Relaxed surfaces of S4ThBi24Te24Pb3 (R3m)

Miller indices refer to the conventional cell with roughly a = 8.9 Å, c = 84.3 Å. A slab's termination, or an adsorbate's site, needn't be the most stable one. Unless it was free, the lattice is the bulk crystal's, which may come from another functional.

A (0001) slab (24 Bi, 3 Pb, 4 S, 24 Te and 1 Th atoms), relaxed in RPBE with the first 40 atoms held:
56
Lattice="8.9242 0 0 -4.4621 7.7286 0 0 0 40.9551" pbc="T T F"
Te 2.261 1.305 10.981
Te 6.663 1.305 10.981
Te 4.462 5.118 10.981
Te 0 5.152 11.025
Bi 0 0 13.132
Bi -2.216 3.873 13.066
Bi 2.216 3.873 13.066
Bi 0 7.711 13.066
Te 0 2.574 14.79
Te 4.462 2.576 14.764
Te -2.233 6.442 14.79
Te 2.233 6.442 14.79
Bi 2.239 1.292 17.396
Bi 6.686 1.292 17.396
Bi 4.462 5.144 17.396
Bi 0 5.152 17.401
Bi 0 0 19.074
Bi 4.462 0 19.082
Bi -2.231 3.864 19.082
Bi 2.231 3.864 19.082
Te 0 2.572 21.696
Te 4.462 2.576 21.69
Te -2.234 6.442 21.696
Te 2.234 6.442 21.696
Bi 2.229 1.287 23.415
Bi 6.695 1.287 23.415
Bi 0 5.152 23.396
Bi 4.462 5.154 23.415
Te 0 0 25.425
Te 4.462 0.043 25.473
Te 2.268 3.843 25.473
Te 6.656 3.843 25.473
Pb 0 2.58 27.432
Bi 4.462 2.576 27.441
Pb -2.228 6.439 27.432
Pb 2.228 6.439 27.432
Te 2.257 1.303 29.358
Te 6.668 1.303 29.358
Te 4.462 5.123 29.358
Te 0 5.152 29.397
S 0 0 7.747
S 4.462 0.056 7.769
S 2.279 3.836 7.769
S 6.645 3.836 7.769
Th 4.462 2.576 8.811
Bi 0 2.525 8.946
Bi -2.275 6.466 8.946
Bi 2.275 6.466 8.946
Bi 0 0 31.546
Bi 4.462 0 31.498
Bi -2.231 3.864 31.498
Bi 2.231 3.864 31.498
Te 0 2.595 33.204
Te 4.462 2.576 33.207
Te -2.214 6.431 33.204
Te 2.214 6.431 33.204

A (0001) slab with H added as an adsorbate (24 Bi, 1 H, 3 Pb, 4 S, 24 Te and 1 Th atoms), relaxed in RPBE with the first 44 atoms held:
57
Lattice="8.9242 0 0 -4.4621 7.7286 0 0 0 40.9551" pbc="T T F"
Te 0 2.595 6.501
Te 4.462 2.576 6.498
Te -2.214 6.431 6.501
Te 2.214 6.431 6.501
Bi 0 0 8.159
Bi 4.462 0 8.207
Bi -2.231 3.864 8.207
Bi 2.231 3.864 8.207
Te 2.257 1.303 10.347
Te 6.668 1.303 10.347
Te 4.462 5.123 10.347
Te 0 5.152 10.308
Pb 0 2.58 12.273
Bi 4.462 2.576 12.264
Pb -2.228 6.439 12.273
Pb 2.228 6.439 12.273
Te 4.462 0.043 14.232
Te 2.268 3.843 14.232
Te 6.656 3.843 14.232
Te 0 0 14.281
Bi 2.229 1.287 16.29
Bi 6.695 1.287 16.29
Bi 0 5.152 16.309
Bi 4.462 5.154 16.29
Te 0 2.572 18.009
Te 4.462 2.576 18.015
Te -2.234 6.442 18.009
Te 2.234 6.442 18.009
Bi 0 0 20.631
Bi 4.462 0 20.624
Bi -2.231 3.864 20.624
Bi 2.231 3.864 20.624
Bi 2.239 1.292 22.309
Bi 6.686 1.292 22.309
Bi 4.462 5.144 22.309
Bi 0 5.152 22.304
Te 0 2.574 24.915
Te 4.462 2.576 24.942
Te -2.233 6.442 24.915
Te 2.233 6.442 24.915
Bi 0 0 26.573
Bi -2.216 3.873 26.639
Bi 2.216 3.873 26.639
Bi 0 7.711 26.639
Te 2.258 1.344 28.696
Te 6.668 1.302 28.726
Te 0.018 5.142 28.654
Te 4.427 5.101 28.696
Bi 0.01 2.529 30.708
Bi 2.277 6.455 30.708
Th 4.42 2.601 30.839
Bi -2.264 6.46 31.764
S 4.622 0.155 32.02
S 6.639 3.648 32.02
S 2.258 3.849 31.951
S 8.716 0.12 32.088
H -2.251 6.452 33.589

A (0001) slab with H added as an adsorbate (24 Bi, 1 H, 3 Pb, 4 S, 24 Te and 1 Th atoms), relaxed in RPBE with the first 44 atoms held:
57
Lattice="8.9242 0 0 -4.4621 7.7286 0 0 0 40.9551" pbc="T T F"
Te 0 2.595 6.501
Te 4.462 2.576 6.498
Te -2.214 6.431 6.501
Te 2.214 6.431 6.501
Bi 0 0 8.159
Bi 4.462 0 8.207
Bi -2.231 3.864 8.207
Bi 2.231 3.864 8.207
Te 2.257 1.303 10.347
Te 6.668 1.303 10.347
Te 4.462 5.123 10.347
Te 0 5.152 10.308
Pb 0 2.58 12.273
Bi 4.462 2.576 12.264
Pb -2.228 6.439 12.273
Pb 2.228 6.439 12.273
Te 4.462 0.043 14.232
Te 2.268 3.843 14.232
Te 6.656 3.843 14.232
Te 0 0 14.281
Bi 2.229 1.287 16.29
Bi 6.695 1.287 16.29
Bi 0 5.152 16.309
Bi 4.462 5.154 16.29
Te 0 2.572 18.009
Te 4.462 2.576 18.015
Te -2.234 6.442 18.009
Te 2.234 6.442 18.009
Bi 0 0 20.631
Bi 4.462 0 20.624
Bi -2.231 3.864 20.624
Bi 2.231 3.864 20.624
Bi 2.239 1.292 22.309
Bi 6.686 1.292 22.309
Bi 4.462 5.144 22.309
Bi 0 5.152 22.304
Te 0 2.574 24.915
Te 4.462 2.576 24.942
Te -2.233 6.442 24.915
Te 2.233 6.442 24.915
Bi 0 0 26.573
Bi -2.216 3.873 26.639
Bi 2.216 3.873 26.639
Bi 0 7.711 26.639
Te 0.044 5.134 28.646
Te 2.252 1.375 28.688
Te 4.397 5.093 28.693
Te 6.67 1.296 28.75
H -2.243 6.435 30.39
Bi 0.049 2.518 30.698
Bi 2.291 6.424 30.686
Th 4.427 2.593 30.862
S 4.604 0.158 32.049
S 2.259 3.84 31.977
S 8.732 0.119 32.114
S 6.626 3.646 32.054
Bi -2.269 6.458 32.202

A (0001) slab with H added as an adsorbate (24 Bi, 1 H, 3 Pb, 4 S, 24 Te and 1 Th atoms), relaxed in RPBE with the first 44 atoms held:
57
Lattice="8.9242 0 0 -4.4621 7.7286 0 0 0 40.9551" pbc="T T F"
Te 0 2.595 6.501
Te 4.462 2.576 6.498
Te -2.214 6.431 6.501
Te 2.214 6.431 6.501
Bi 0 0 8.159
Bi 4.462 0 8.207
Bi -2.231 3.864 8.207
Bi 2.231 3.864 8.207
Te 2.257 1.303 10.347
Te 6.668 1.303 10.347
Te 4.462 5.123 10.347
Te 0 5.152 10.308
Pb 0 2.58 12.273
Bi 4.462 2.576 12.264
Pb -2.228 6.439 12.273
Pb 2.228 6.439 12.273
Te 4.462 0.043 14.232
Te 2.268 3.843 14.232
Te 6.656 3.843 14.232
Te 0 0 14.281
Bi 2.229 1.287 16.29
Bi 6.695 1.287 16.29
Bi 0 5.152 16.309
Bi 4.462 5.154 16.29
Te 0 2.572 18.009
Te 4.462 2.576 18.015
Te -2.234 6.442 18.009
Te 2.234 6.442 18.009
Bi 0 0 20.631
Bi 4.462 0 20.624
Bi -2.231 3.864 20.624
Bi 2.231 3.864 20.624
Bi 2.239 1.292 22.309
Bi 6.686 1.292 22.309
Bi 4.462 5.144 22.309
Bi 0 5.152 22.304
Te 0 2.574 24.915
Te 4.462 2.576 24.942
Te -2.233 6.442 24.915
Te 2.233 6.442 24.915
Bi 0 0 26.573
Bi -2.216 3.873 26.639
Bi 2.216 3.873 26.639
Bi 0 7.711 26.639
Te 0.005 5.162 28.638
Te 2.286 1.272 28.713
Te 6.663 1.401 28.746
Te 4.481 5.029 28.674
Bi 2.322 6.392 30.743
Bi -0.371 2.635 30.9
Th 4.381 2.571 30.995
Bi -2.212 7.253 31.224
H 2.451 1.341 31.825
S 2.307 4.028 32.026
S 4.861 0.051 32.084
S 8.635 0.173 32.133
S 6.541 3.739 32.133

A (0001) slab (24 Bi, 3 Pb, 4 S, 24 Te and 1 Th atoms), relaxed in RPBE with the first 44 atoms held:
56
Lattice="8.9242 0 0 -4.4621 7.7286 0 0 0 40.9551" pbc="T T F"
Te 0 2.595 6.501
Te 4.462 2.576 6.498
Te -2.214 6.431 6.501
Te 2.214 6.431 6.501
Bi 0 0 8.159
Bi 4.462 0 8.207
Bi -2.231 3.864 8.207
Bi 2.231 3.864 8.207
Te 2.257 1.303 10.347
Te 6.668 1.303 10.347
Te 4.462 5.123 10.347
Te 0 5.152 10.308
Pb 0 2.58 12.273
Bi 4.462 2.576 12.264
Pb -2.228 6.439 12.273
Pb 2.228 6.439 12.273
Te 4.462 0.043 14.232
Te 2.268 3.843 14.232
Te 6.656 3.843 14.232
Te 0 0 14.281
Bi 2.229 1.287 16.29
Bi 6.695 1.287 16.29
Bi 0 5.152 16.309
Bi 4.462 5.154 16.29
Te 0 2.572 18.009
Te 4.462 2.576 18.015
Te -2.234 6.442 18.009
Te 2.234 6.442 18.009
Bi 0 0 20.631
Bi 4.462 0 20.624
Bi -2.231 3.864 20.624
Bi 2.231 3.864 20.624
Bi 2.239 1.292 22.309
Bi 6.686 1.292 22.309
Bi 4.462 5.144 22.309
Bi 0 5.152 22.304
Te 0 2.574 24.915
Te 4.462 2.576 24.942
Te -2.233 6.442 24.915
Te 2.233 6.442 24.915
Bi 0 0 26.573
Bi -2.216 3.873 26.639
Bi 2.216 3.873 26.639
Bi 0 7.711 26.639
Te 0 5.152 28.733
Te 2.259 1.304 28.779
Te 6.665 1.304 28.779
Te 4.462 5.12 28.779
Bi 0 2.527 30.81
Bi -2.274 6.465 30.81
Bi 2.274 6.465 30.811
Th 4.462 2.576 30.94
S 0 0 32.008
S 4.462 0.055 31.988
S 2.279 3.837 31.988
S 6.645 3.837 31.988
